Relaxed structures: Cd on CdS(0001)

The contact is strained to fit the semiconductor's face, in one or more orientations, and the learned potential PET-MAD chose the terminations. DFT then relaxed each cell, with the semiconductor's middle held.

A periodic cell with two interfaces (Cd130S49), relaxed in r2SCAN:
179
Lattice="-2.0852 10.8349 0 -8.3407 -7.2232 0 2.8997 4.2144 40.8691" pbc="T T T"
S -8.341 -4.816 1.277
S -6.255 -1.204 1.277
S -2.085 -1.204 1.277
S -8.341 2.408 1.277
S -4.17 2.408 1.277
S -6.255 6.019 1.277
S -2.085 6.019 1.277
Cd -6.255 -3.612 2.111
Cd -8.341 0 2.111
Cd -4.17 0 2.111
Cd -6.255 3.612 2.111
Cd -2.085 3.612 2.111
Cd -4.17 7.223 2.111
Cd -2.085 10.835 2.111
S -6.255 -3.612 4.666
S -8.341 0 4.666
S -4.17 0 4.666
S -6.255 3.612 4.666
S -2.085 3.612 4.666
S -4.17 7.223 4.666
S -2.085 10.835 4.666
Cd -6.255 -1.204 5.5
Cd -2.085 -1.204 5.5
Cd -8.341 2.408 5.5
Cd -4.17 2.408 5.5
Cd 0 2.408 5.5
Cd -6.255 6.019 5.5
Cd -2.085 6.019 5.5
S -6.247 -1.209 8.048
S -8.337 2.404 8.047
S -4.168 2.398 8.047
S 0.001 2.399 8.048
S -6.249 6.015 8.047
S -2.079 6.016 8.049
S -2.079 -1.211 8.06
Cd -6.253 -3.62 8.861
Cd -8.331 -0.005 8.868
Cd -4.167 -0.005 8.888
Cd -6.251 3.606 8.865
Cd -2.084 3.606 8.865
Cd -4.165 7.213 8.886
Cd -2.076 10.829 8.889
S -6.241 -3.625 11.416
S -8.329 0.015 11.425
S -4.179 0.009 11.444
S -6.247 3.609 11.425
S -2.101 3.588 11.422
S -4.168 7.184 11.44
S -2.05 10.835 11.443
Cd -2.075 -1.216 12.227
Cd -6.264 -1.223 12.338
Cd 0.002 2.426 12.347
Cd -2.051 5.991 12.327
Cd -8.301 2.422 12.407
Cd -4.199 2.417 12.411
Cd -6.259 5.984 12.394
Cd -6.858 -3.452 14.84
Cd -8.16 -0.689 14.837
Cd -1.562 4.037 14.854
Cd -5.096 -0.943 15.036
Cd -0.271 1.248 15.02
Cd -6.387 1.8 14.965
Cd -4.619 4.301 15.003
Cd -7.67 4.589 14.972
Cd -2.88 6.808 15.017
Cd -3.299 1.52 15.053
Cd -5.911 7.126 15.059
Cd -1.12 9.291 15.076
Cd -4.135 9.602 15.114
Cd 0.001 4.8 17.51
Cd -7.043 -5.2 17.62
Cd -5.312 -2.718 17.603
Cd -6.57 0.074 17.618
Cd -1.733 2.329 17.624
Cd -3.018 5.056 17.646
Cd -1.255 7.553 17.627
Cd -3.522 -0.187 17.656
Cd -4.797 2.59 17.703
Cd -7.831 2.843 17.684
Cd -6.088 5.336 17.687
Cd -4.321 7.827 17.674
Cd -2.528 10.37 17.653
Cd -6.861 -3.459 20.231
Cd -6.37 1.791 20.246
Cd 0.205 6.524 20.22
Cd -5.091 -0.98 20.275
Cd -0.278 1.269 20.289
Cd -3.303 1.524 20.292
Cd -1.551 4.046 20.27
Cd -4.625 4.332 20.288
Cd -7.685 4.612 20.272
Cd -2.864 6.815 20.287
Cd -5.918 7.113 20.301
Cd -1.094 9.31 20.275
Cd -4.138 9.58 20.278
Cd -7.837 2.87 22.845
Cd -3.51 -0.218 22.898
Cd -6.575 0.05 22.903
Cd -1.74 2.292 22.932
Cd -4.785 2.58 22.867
Cd 0.032 4.766 22.916
Cd -2.994 5.027 22.898
Cd -6.063 5.35 22.936
Cd -1.235 7.542 22.85
Cd -4.309 7.833 22.917
Cd -2.546 10.339 22.855
Cd -5.298 -2.729 22.953
Cd -0.759 12.879 22.97
Cd -6.382 1.824 25.386
Cd -2.824 6.759 25.412
Cd -1.081 9.259 25.431
Cd -5.111 -0.957 25.515
Cd -0.243 1.201 25.451
Cd -3.305 1.477 25.52
Cd -4.558 4.244 25.559
Cd -7.613 4.587 25.579
Cd 0.24 6.461 25.624
Cd -5.824 7.125 25.559
Cd -4.148 9.564 25.609
Cd -1.466 4.014 25.727
Cd 1.558 3.754 25.877
Cd -5.194 1.067 28.046
Cd -1.508 7.465 27.992
Cd 0.531 9.566 28.027
Cd -2.374 10.343 28.002
Cd -3.866 5.807 28.114
Cd -0.303 2.429 28.16
Cd -3.115 3.05 28.166
Cd -6.744 6.205 28.169
Cd -4.414 -1.718 28.328
Cd -2.668 0.451 29.444
Cd -5.672 3.805 29.417
Cd -1.181 4.912 29.426
Cd 0.986 6.937 29.418
Cd -3.918 8.352 29.481
Cd 1.68 4.119 29.569
Cd -0.37 11.806 29.612
S 0.829 7.793 31.922
S -5.497 -3.022 31.957
S -3.319 0.597 31.96
S -5.449 4.171 31.962
S -1.313 4.257 31.974
S -3.408 7.836 31.965
S -1.222 11.453 32.014
Cd -5.434 -0.616 32.803
Cd -3.354 3.001 32.808
Cd 0.762 3.037 32.845
Cd -5.494 6.597 32.791
Cd -1.273 6.659 32.813
Cd -3.337 10.23 32.826
Cd 0.829 10.177 32.828
S -5.441 -0.601 35.369
S -3.356 3.01 35.369
S 0.814 3.01 35.369
S -5.441 6.622 35.369
S -1.271 6.622 35.369
S -3.356 10.234 35.369
S 0.814 10.234 35.369
Cd -5.441 -3.009 36.203
Cd -3.356 0.603 36.203
Cd -5.441 4.214 36.203
Cd -1.271 4.214 36.203
Cd -3.356 7.826 36.203
Cd 0.814 7.826 36.203
Cd -1.271 11.438 36.203
S -5.441 -3.009 38.758
S -3.356 0.603 38.758
S -5.441 4.214 38.758
S -1.271 4.214 38.758
S -3.356 7.826 38.758
S 0.814 7.826 38.758
S -1.271 11.438 38.758
Cd -5.441 -0.601 39.592
Cd -3.356 3.01 39.592
Cd 0.814 3.01 39.592
Cd -5.441 6.622 39.592
Cd -1.271 6.622 39.592
Cd -3.356 10.234 39.592
Cd 0.814 10.234 39.592

A periodic cell with two interfaces (Cd72S28), relaxed in r2SCAN:
100
Lattice="8.3407 0 0 -4.1703 7.2232 0 -2.396 0.7273 40.2264" pbc="T T T"
S 0 2.408 1.277
S 4.17 2.408 1.277
S -2.085 6.019 1.277
S 2.085 6.019 1.277
Cd -2.085 3.612 2.111
Cd 2.085 3.612 2.111
Cd -4.17 7.223 2.111
Cd 0 7.223 2.111
S -2.085 3.612 4.666
S 2.085 3.612 4.666
S -4.17 7.223 4.666
S 0 7.223 4.666
Cd 0 2.408 5.5
Cd 4.17 2.408 5.5
Cd -2.085 6.019 5.5
Cd 2.085 6.019 5.5
S 0.018 2.404 8.05
S 4.185 2.392 8.04
S 2.102 6.006 8.043
S -2.085 6.012 8.052
Cd -2.074 3.597 8.857
Cd 2.111 3.6 8.872
Cd -4.168 7.221 8.888
Cd 0.017 7.206 8.852
S -2.075 3.567 11.414
S 2.161 3.603 11.419
S -4.181 7.236 11.433
S 0.017 7.191 11.399
Cd 0.061 2.44 12.326
Cd -2.098 5.984 12.254
Cd 4.207 2.349 12.397
Cd 2.08 6.009 12.385
Cd 5.191 0.416 14.845
Cd 0.415 4.539 14.782
Cd -2.617 3.521 14.917
Cd 2.763 2.416 14.986
Cd 3.392 5.58 14.977
Cd -1.99 6.566 15.037
Cd -0.192 1.512 15.052
Cd -0.169 6.262 17.43
Cd 1.562 1.082 17.513
Cd -0.861 3.186 17.52
Cd 2.132 4.159 17.452
Cd 2.756 7.296 17.503
Cd 4.559 2.118 17.599
Cd -3.22 5.186 17.552
Cd 0.37 4.567 19.931
Cd 5.172 0.416 19.989
Cd -0.23 1.432 19.996
Cd 2.753 2.512 19.978
Cd -2.561 3.539 20.044
Cd 3.371 5.571 19.988
Cd -2.003 6.636 19.989
Cd 3.368 0.745 22.447
Cd 0.974 2.876 22.404
Cd -2.036 1.761 22.513
Cd 3.969 3.928 22.471
Cd -1.343 4.885 22.502
Cd 1.551 5.934 22.46
Cd -3.762 6.979 22.482
Cd 2.774 2.517 24.825
Cd -0.17 1.58 24.886
Cd -2.622 3.492 24.927
Cd 3.323 5.624 24.985
Cd -1.969 6.649 24.991
Cd 0.34 4.663 25.201
Cd 1.024 7.613 25.176
Cd 1.398 2.75 27.444
Cd -4.315 7.242 27.435
Cd 4.176 2.318 27.47
Cd -2.585 5.053 27.491
Cd -1.376 2.527 27.847
Cd 2.997 4.848 28.838
Cd -1.591 7.476 28.849
Cd 0.025 4.9 28.867
Cd 1.415 7.392 28.872
S 1.798 0.709 31.295
S 3.82 4.36 31.272
S 5.945 0.732 31.391
S -0.314 4.333 31.388
Cd -2.438 3.159 32.144
Cd 1.783 3.114 32.168
Cd -4.464 6.747 32.169
Cd -0.312 6.745 32.217
S -2.396 3.135 34.726
S 1.774 3.135 34.726
S -4.481 6.747 34.726
S -0.311 6.747 34.726
Cd 1.774 0.727 35.56
Cd 5.945 0.727 35.56
Cd -0.311 4.339 35.56
Cd 3.86 4.339 35.56
S 1.774 0.727 38.115
S 5.945 0.727 38.115
S -0.311 4.339 38.115
S 3.86 4.339 38.115
Cd -2.396 3.135 38.949
Cd 1.774 3.135 38.949
Cd -4.481 6.747 38.949
Cd -0.311 6.747 38.949

A periodic cell with two interfaces (Cd107S42), relaxed in r2SCAN:
149
Lattice="-8.3407 0 0 2.0852 -10.8349 0 -0.8454 -2.2775 40.4057" pbc="T T T"
S -6.255 -8.427 1.277
S -2.085 -8.427 1.277
S -4.17 -4.816 1.277
S 0 -4.816 1.277
S -6.255 -1.204 1.277
S -2.085 -1.204 1.277
Cd -6.256 -10.835 2.111
Cd -2.085 -10.835 2.111
Cd -4.17 -7.223 2.111
Cd 0 -7.223 2.111
Cd -6.255 -3.612 2.111
Cd -2.085 -3.612 2.111
S -6.256 -10.835 4.666
S -2.085 -10.835 4.666
S -4.17 -7.223 4.666
S 0 -7.223 4.666
S -6.255 -3.612 4.666
S -2.085 -3.612 4.666
Cd -6.255 -8.427 5.5
Cd -2.085 -8.427 5.5
Cd -4.17 -4.816 5.5
Cd 0 -4.816 5.5
Cd -6.256 -1.204 5.5
Cd -2.085 -1.204 5.5
S -6.252 -8.426 8.048
S -2.083 -8.429 8.046
S -4.149 -4.813 8.039
S 0.001 -4.822 8.049
S -2.078 -1.201 8.045
S -6.261 -1.193 8.051
Cd -6.242 -3.616 8.827
Cd -6.262 -10.828 8.903
Cd -2.077 -10.839 8.87
Cd -4.167 -7.221 8.873
Cd 0.002 -7.232 8.884
Cd -2.075 -3.603 8.889
S -2.095 -10.826 11.426
S -4.169 -7.171 11.418
S -0.005 -7.239 11.434
S -6.23 -3.615 11.384
S -2.069 -3.581 11.432
S -6.287 -10.812 11.453
Cd 0.015 -4.82 12.302
Cd -6.274 -1.205 12.3
Cd -6.224 -8.393 12.386
Cd -2.11 -8.413 12.368
Cd -4.153 -4.765 12.415
Cd -2.12 -1.186 12.419
Cd -6.453 -3.549 14.658
Cd -3.958 -8.646 14.79
Cd -1.422 -10.62 14.911
Cd -6.371 -6.599 14.891
Cd -3.648 -2.796 14.917
Cd -6.903 -9.582 15.006
Cd -1.021 -7.686 15.029
Cd -4.37 -11.495 15.146
Cd -3.466 -5.739 15.097
Cd -0.675 -4.743 15.113
Cd -0.915 -1.737 15.085
Cd -4.784 -7.365 17.422
Cd -2.938 -9.833 17.493
Cd -6.919 -5.221 17.496
Cd -6.068 -10.876 17.582
Cd 0.456 -8.392 17.555
Cd -1.716 -6.324 17.629
Cd -0.77 -3.244 17.632
Cd -5.991 -2.216 17.641
Cd -2.961 -1.183 17.588
Cd -3.836 -4.229 17.68
Cd -1.176 -10.163 19.867
Cd -3.316 -8.04 19.859
Cd -6.427 -9.177 19.984
Cd -0.138 -6.886 20.049
Cd -5.404 -5.888 19.958
Cd -1.192 -1.518 19.998
Cd -4.298 -11.286 20.068
Cd -2.179 -4.697 20.143
Cd -7.436 -3.671 20.064
Cd -4.325 -2.627 20.13
Cd -2.652 -9.493 22.339
Cd -0.56 -11.606 22.412
Cd 0.414 -8.501 22.428
Cd -4.785 -7.432 22.381
Cd -5.715 -10.55 22.545
Cd -1.699 -6.372 22.511
Cd -6.844 -5.193 22.463
Cd -3.803 -4.28 22.547
Cd -0.416 -2.783 22.534
Cd -5.651 -1.933 22.629
Cd -6.483 -6.958 24.737
Cd -2.265 -2.562 24.78
Cd -2.182 -11.043 24.866
Cd 0.94 -10.148 24.943
Cd -8.268 -4.455 24.896
Cd -5.109 -12.09 25.011
Cd -3.989 -8.725 24.962
Cd -1.046 -7.907 24.96
Cd -5.256 -3.819 25.145
Cd -2.826 -5.507 25.169
Cd -4.866 -6.668 27.048
Cd -0.936 -12.215 27.225
Cd -7.531 -8.053 27.403
Cd -7.176 -3.04 27.368
Cd -0.765 -5.398 27.522
Cd -6.535 -11.179 27.613
Cd -3.532 -11.035 27.574
Cd -2.347 -8.001 27.688
Cd -5.06 -9.01 28.938
Cd -0.685 -9.931 29.018
Cd -6.5 -5.383 29.049
Cd -3.254 -5.276 29.034
Cd -1.369 -2.895 29.016
Cd -4.794 -2.806 29.035
S -0.83 -9.53 31.53
S -5.03 -9.448 31.484
S -7.094 -5.869 31.501
S -0.874 -2.302 31.492
S -2.94 -5.89 31.551
S -5.033 -2.262 31.558
Cd -7.074 -10.727 32.347
Cd -2.959 -10.677 32.341
Cd -0.844 -7.089 32.322
Cd -5.026 -7.064 32.38
Cd -7.126 -3.47 32.362
Cd -2.953 -3.479 32.389
S -7.101 -10.705 34.905
S -2.931 -10.705 34.905
S -5.016 -7.093 34.905
S -0.845 -7.093 34.905
S -7.101 -3.481 34.905
S -2.931 -3.481 34.905
Cd -5.016 -9.501 35.74
Cd -0.845 -9.501 35.74
Cd -7.101 -5.889 35.74
Cd -2.931 -5.889 35.74
Cd -5.016 -2.278 35.74
Cd -0.845 -2.277 35.74
S -5.016 -9.501 38.294
S -0.845 -9.501 38.294
S -7.101 -5.889 38.294
S -2.931 -5.889 38.294
S -5.016 -2.278 38.294
S -0.845 -2.277 38.294
Cd -7.101 -10.705 39.129
Cd -2.931 -10.705 39.129
Cd -5.016 -7.093 39.129
Cd -0.845 -7.093 39.129
Cd -7.101 -3.481 39.129
Cd -2.931 -3.481 39.129

A periodic cell with two interfaces (Cd83S32), relaxed in r2SCAN:
115
Lattice="8.3407 0 0 -4.1703 7.2232 0 -2.6513 4.3504 46.3759" pbc="T T T"
S 0 2.408 1.277
S 4.17 2.408 1.277
S -2.085 6.019 1.277
S 2.085 6.019 1.277
Cd -2.085 3.612 2.111
Cd 2.085 3.612 2.111
Cd -4.17 7.223 2.111
Cd 0 7.223 2.111
S -2.085 3.612 4.666
S 2.085 3.612 4.666
S -4.17 7.223 4.666
S 0 7.223 4.666
Cd 0 2.408 5.5
Cd 4.17 2.408 5.5
Cd -2.085 6.019 5.5
Cd 2.085 6.019 5.5
S 0.009 2.407 8.038
S 4.18 2.399 8.034
S 2.11 6.011 8.04
S -2.078 6.022 8.061
Cd -2.078 3.599 8.868
Cd 2.099 3.601 8.872
Cd -4.167 7.234 8.895
Cd 0.031 7.217 8.865
S -2.086 3.576 11.415
S 2.098 3.593 11.407
S 0.078 7.231 11.416
S -4.176 7.258 11.456
Cd -2.049 6.023 12.116
Cd 0.027 2.447 12.495
Cd 4.139 2.421 12.487
Cd 2.127 5.96 12.474
Cd 6.23 2.989 14.729
Cd 0.516 4.49 14.723
Cd 0.528 7.528 14.656
Cd 2.117 1.81 14.831
Cd 3.6 4.51 14.79
Cd 3.583 7.546 14.813
Cd -2.11 6.036 15.184
Cd 2.055 3.583 17.216
Cd 2.049 8.45 17.213
Cd 0.375 5.997 17.344
Cd 5.004 3.789 17.464
Cd -3.355 8.194 17.472
Cd 3.301 5.973 18.33
Cd -0.516 3.46 18.604
Cd -0.534 8.537 18.567
Cd -2.06 6.021 18.939
Cd 2.868 8.305 20.258
Cd 2.82 3.512 20.389
Cd 1.064 5.967 20.407
Cd 5.71 3.616 20.682
Cd -2.518 8.181 20.923
Cd 4.085 5.848 21.505
Cd 0.284 3.364 21.83
Cd 0.401 8.417 21.996
Cd -1.208 5.841 22.224
Cd 3.581 8.01 23.389
Cd 6.197 3.327 23.713
Cd 2.028 5.395 23.686
Cd -1.797 8.02 24.131
Cd 0.666 2.985 24.924
Cd 4.848 5.783 24.891
Cd 1.167 7.962 25.007
Cd 3.617 3.199 25.079
Cd -0.541 5.568 25.258
Cd 3.603 7.943 27.074
Cd 3.531 4.968 27.47
Cd -2.116 9.457 27.509
Cd 0.97 9.476 27.526
Cd -0.58 3.725 27.587
Cd -2.142 6.432 27.661
Cd 0.966 6.476 27.698
Cd 1.577 4.271 29.651
Cd 5.57 4.26 29.655
Cd -0.582 8.123 29.734
Cd 3.588 6.239 30.331
Cd -3.303 8.798 30.379
Cd 2.122 8.79 30.464
Cd 3.572 3.232 31.578
Cd -0.605 3.827 31.629
Cd -2.042 6.403 31.596
Cd 0.914 6.364 31.612
S -2.646 6.748 34.096
S 1.494 6.748 34.116
S -4.738 10.394 34.143
S -0.572 10.375 34.118
Cd 3.597 7.961 34.867
Cd 1.515 4.358 34.993
Cd 5.689 4.358 34.985
Cd -0.576 7.955 34.969
S 3.598 7.963 37.448
S 1.514 4.355 37.532
S 5.683 4.356 37.526
S -0.574 7.966 37.514
Cd -2.673 6.773 38.324
Cd 1.524 6.774 38.323
Cd -4.744 10.355 38.321
Cd -0.572 10.372 38.331
S -2.651 6.758 40.876
S 1.519 6.758 40.876
S -4.736 10.37 40.876
S -0.566 10.37 40.876
Cd 1.519 4.35 41.71
Cd 5.689 4.35 41.71
Cd -0.566 7.962 41.71
Cd 3.604 7.962 41.71
S 1.519 4.35 44.264
S 5.689 4.35 44.264
S -0.566 7.962 44.264
S 3.604 7.962 44.264
Cd -2.651 6.758 45.099
Cd 1.519 6.758 45.099
Cd -4.736 10.37 45.099
Cd -0.566 10.37 45.099
